Relaxed structures from a DFT study of the etch step HF(g) → F (on 1 Ga) + H (on 1 N) (HF splitting its H-F bond, starting over Ga and N) on bare GaN(10-10)

They can include metastable forms, forms that only their symmetry keeps from distorting, and reference structures, such as a clean host or a free molecule. Many lattices were held, and may come from another functional. Learned potentials proposed many of the starting structures, and made any amorphous part.

A slab (1 F, 48 Ga, 1 H and 48 N atoms), relaxed in r2SCAN+rVV10 with the first 48 atoms held:
98
Lattice="10.8451 0 0 -4.9375 9.0948 0 0 0 25" pbc="T T F"
N 8.517 0.959 6
N 0.464 2.475 6
N 3.256 3.991 6
N 6.048 5.507 6
N -2.005 7.022 6
N 0.787 8.538 6
Ga 1.319 0.9 6.248
Ga 4.111 2.416 6.248
Ga 6.903 3.932 6.249
Ga -1.15 5.448 6.248
Ga 1.642 6.963 6.248
Ga 4.434 8.479 6.248
Ga 6.825 0.746 6.797
Ga -1.228 2.262 6.797
Ga 1.564 3.777 6.797
Ga 4.356 5.293 6.797
Ga -3.697 6.809 6.797
Ga -0.904 8.325 6.797
N 3.105 0.939 6.881
N 5.897 2.455 6.882
N -2.155 3.97 6.882
N 0.637 5.486 6.881
N 3.429 7.002 6.881
N -4.624 8.518 6.881
N 7.118 0.207 8.729
N -0.935 1.723 8.729
N 1.857 3.238 8.729
N 4.649 4.754 8.729
N -3.404 6.27 8.729
N -0.612 7.786 8.729
Ga -0.011 0.02 8.779
Ga 2.781 1.536 8.779
Ga 5.574 3.052 8.779
Ga -2.48 4.567 8.779
Ga 0.313 6.083 8.779
Ga 3.105 7.599 8.779
N 1.699 0.199 9.649
Ga 8.215 1.515 9.622
N 4.491 1.715 9.649
Ga 0.163 3.03 9.622
N 7.283 3.232 9.65
Ga 2.955 4.546 9.622
N -0.77 4.747 9.649
Ga 5.747 6.062 9.622
N 2.023 6.262 9.649
Ga -2.306 7.577 9.622
N 4.815 7.778 9.649
Ga 0.486 9.093 9.622
Ga 1.4 0.753 11.508
N 8.518 0.959 11.482
Ga 4.183 2.279 11.511
N 0.469 2.471 11.483
Ga 6.982 3.791 11.511
N 3.26 3.998 11.484
Ga -1.07 5.311 11.511
N 6.051 5.505 11.475
Ga 1.721 6.82 11.509
N -2.01 7.023 11.483
Ga 4.512 8.34 11.499
N 0.79 8.535 11.484
Ga 6.801 0.789 12.347
Ga -1.245 2.304 12.346
N 3.088 0.966 12.412
N 5.878 2.485 12.404
Ga 1.552 3.813 12.357
N -2.166 4.003 12.405
Ga 4.363 5.319 12.381
N 0.627 5.517 12.411
Ga 7.127 6.82 12.381
N 3.429 7.03 12.407
Ga -0.926 8.356 12.356
N 6.2 8.534 12.407
N 7.138 0.18 14.247
N -0.914 1.696 14.247
N 4.667 4.751 14.245
N 7.439 6.258 14.246
Ga 0.048 0.012 14.28
Ga 5.578 3.034 14.344
N 1.874 3.217 14.256
Ga -2.464 4.56 14.343
Ga 3.09 7.552 14.279
N -0.596 7.763 14.254
Ga 2.801 1.507 14.351
Ga 0.336 6.056 14.351
Ga 5.346 0.148 14.886
Ga 8.135 1.677 14.861
Ga 0.086 3.183 14.888
Ga 2.895 4.691 14.896
Ga -2.386 7.71 14.897
N 4.491 1.721 15.147
N 7.283 3.24 15.111
N -0.769 4.757 15.145
N 4.824 7.773 15.107
N 1.696 0.2 15.155
Ga 5.753 6.057 15.167
N 2.033 6.273 15.154
H 4.7 7.998 16.097
F 5.92 5.745 16.908

A slab (1 F, 48 Ga, 1 H and 48 N atoms), relaxed in r2SCAN+rVV10 with the first 48 atoms held:
98
Lattice="10.8451 0 0 -4.9375 9.0948 0 0 0 25" pbc="T T F"
N 8.517 0.959 6
N 0.464 2.475 6
N 3.256 3.991 6
N 6.048 5.507 6
N -2.005 7.022 6
N 0.787 8.538 6
Ga 1.319 0.9 6.248
Ga 4.111 2.416 6.248
Ga 6.903 3.932 6.249
Ga -1.15 5.448 6.248
Ga 1.642 6.963 6.248
Ga 4.434 8.479 6.248
Ga 6.825 0.746 6.797
Ga -1.228 2.262 6.797
Ga 1.564 3.777 6.797
Ga 4.356 5.293 6.797
Ga -3.697 6.809 6.797
Ga -0.904 8.325 6.797
N 3.105 0.939 6.881
N 5.897 2.455 6.882
N -2.155 3.97 6.882
N 0.637 5.486 6.881
N 3.429 7.002 6.881
N -4.624 8.518 6.881
N 7.118 0.207 8.729
N -0.935 1.723 8.729
N 1.857 3.238 8.729
N 4.649 4.754 8.729
N -3.404 6.27 8.729
N -0.612 7.786 8.729
Ga -0.011 0.02 8.779
Ga 2.781 1.536 8.779
Ga 5.574 3.052 8.779
Ga -2.48 4.567 8.779
Ga 0.313 6.083 8.779
Ga 3.105 7.599 8.779
N 1.699 0.199 9.649
Ga 8.215 1.515 9.622
N 4.491 1.715 9.649
Ga 0.163 3.03 9.622
N 7.283 3.232 9.65
Ga 2.955 4.546 9.622
N -0.77 4.747 9.649
Ga 5.747 6.062 9.622
N 2.023 6.262 9.649
Ga -2.306 7.577 9.622
N 4.815 7.778 9.649
Ga 0.486 9.093 9.622
Ga 1.395 0.76 11.498
N 8.519 0.952 11.482
Ga 4.189 2.271 11.51
N 0.465 2.475 11.482
Ga 6.975 3.79 11.512
N 3.26 3.988 11.483
Ga -1.073 5.305 11.511
N 6.052 5.512 11.483
Ga 1.719 6.829 11.511
N -2.004 7.019 11.475
Ga 4.514 8.33 11.508
N 0.78 8.539 11.484
Ga 9.593 2.298 12.346
Ga 1.545 3.822 12.346
Ga 6.805 0.775 12.357
N 3.083 0.953 12.406
N 5.879 2.479 12.411
N 8.67 3.996 12.404
Ga 4.345 5.327 12.357
N 0.624 5.519 12.404
Ga -3.692 6.832 12.382
N 3.417 7.03 12.411
Ga -0.928 8.334 12.382
N -4.624 8.544 12.406
N 9.925 1.689 14.244
N 1.875 3.207 14.244
N -3.389 6.265 14.246
N -0.617 7.77 14.247
N 7.131 0.18 14.256
Ga 2.833 1.522 14.278
Ga 8.366 4.549 14.342
N 4.664 4.728 14.256
Ga 0.327 6.072 14.343
Ga 5.876 9.061 14.277
Ga 5.587 3.017 14.351
Ga 3.122 7.566 14.351
Ga 0.076 3.188 14.85
Ga 5.339 0.129 14.897
Ga 8.134 1.662 14.887
Ga 2.875 4.693 14.888
Ga 5.683 6.201 14.898
N 1.703 0.188 15.108
N 7.28 3.235 15.145
N -0.773 4.752 15.108
N 2.021 6.266 15.146
N 4.481 1.713 15.155
Ga -2.303 7.569 15.17
N 4.82 7.783 15.154
H 1.578 0.416 16.096
F -2.132 7.25 16.91

A slab (1 F, 48 Ga, 1 H and 48 N atoms), relaxed in r2SCAN+rVV10 with the first 48 atoms held:
98
Lattice="10.8451 0 0 -4.9375 9.0948 0 0 0 25" pbc="T T F"
N 8.517 0.959 6
N 0.464 2.475 6
N 3.256 3.991 6
N 6.048 5.507 6
N -2.005 7.022 6
N 0.787 8.538 6
Ga 1.319 0.9 6.248
Ga 4.111 2.416 6.248
Ga 6.903 3.932 6.249
Ga -1.15 5.448 6.248
Ga 1.642 6.963 6.248
Ga 4.434 8.479 6.248
Ga 6.825 0.746 6.797
Ga -1.228 2.262 6.797
Ga 1.564 3.777 6.797
Ga 4.356 5.293 6.797
Ga -3.697 6.809 6.797
Ga -0.904 8.325 6.797
N 3.105 0.939 6.881
N 5.897 2.455 6.882
N -2.155 3.97 6.882
N 0.637 5.486 6.881
N 3.429 7.002 6.881
N -4.624 8.518 6.881
N 7.118 0.207 8.729
N -0.935 1.723 8.729
N 1.857 3.238 8.729
N 4.649 4.754 8.729
N -3.404 6.27 8.729
N -0.612 7.786 8.729
Ga -0.011 0.02 8.779
Ga 2.781 1.536 8.779
Ga 5.574 3.052 8.779
Ga -2.48 4.567 8.779
Ga 0.313 6.083 8.779
Ga 3.105 7.599 8.779
N 1.699 0.199 9.649
Ga 8.215 1.515 9.622
N 4.491 1.715 9.649
Ga 0.163 3.03 9.622
N 7.283 3.232 9.65
Ga 2.955 4.546 9.622
N -0.77 4.747 9.649
Ga 5.747 6.062 9.622
N 2.023 6.262 9.649
Ga -2.306 7.577 9.622
N 4.815 7.778 9.649
Ga 0.486 9.093 9.622
Ga 1.4 0.749 11.51
N 8.514 0.954 11.482
Ga 4.193 2.271 11.513
N 0.466 2.472 11.481
Ga 6.979 3.793 11.51
N 3.263 3.992 11.482
Ga -1.077 5.317 11.5
N 6.059 5.512 11.482
Ga 1.716 6.827 11.51
N -2.003 7.023 11.476
Ga 4.513 8.33 11.512
N 0.778 8.534 11.483
Ga 9.601 2.284 12.342
Ga 1.557 3.801 12.343
Ga 6.801 0.771 12.355
N 3.091 0.971 12.4
N 5.89 2.483 12.411
N -2.153 3.998 12.417
Ga 4.351 5.33 12.354
N 0.615 5.499 12.417
Ga -3.698 6.852 12.385
N 3.408 7.024 12.41
Ga -0.939 8.354 12.385
N 6.203 8.546 12.399
N 9.918 1.687 14.245
N 1.881 3.212 14.246
N -3.385 6.268 14.24
N -0.617 7.768 14.239
N 7.129 0.176 14.253
Ga 2.799 1.463 14.339
Ga 8.31 4.552 14.29
N 4.669 4.729 14.253
Ga 0.355 6.118 14.289
Ga 3.126 7.566 14.349
Ga -4.897 9.058 14.338
Ga 5.586 3.015 14.35
Ga 5.332 0.13 14.893
Ga 8.128 1.65 14.886
Ga 0.134 3.079 14.887
Ga 2.889 4.692 14.885
Ga 5.687 6.211 14.892
N 4.489 1.717 15.144
N -0.756 4.72 15.131
N 4.813 7.781 15.142
N 1.695 0.207 15.156
N 7.29 3.235 15.155
N 2.014 6.258 15.155
Ga -2.351 7.668 15.189
H -0.937 5.055 16.083
F -1.886 6.811 16.716
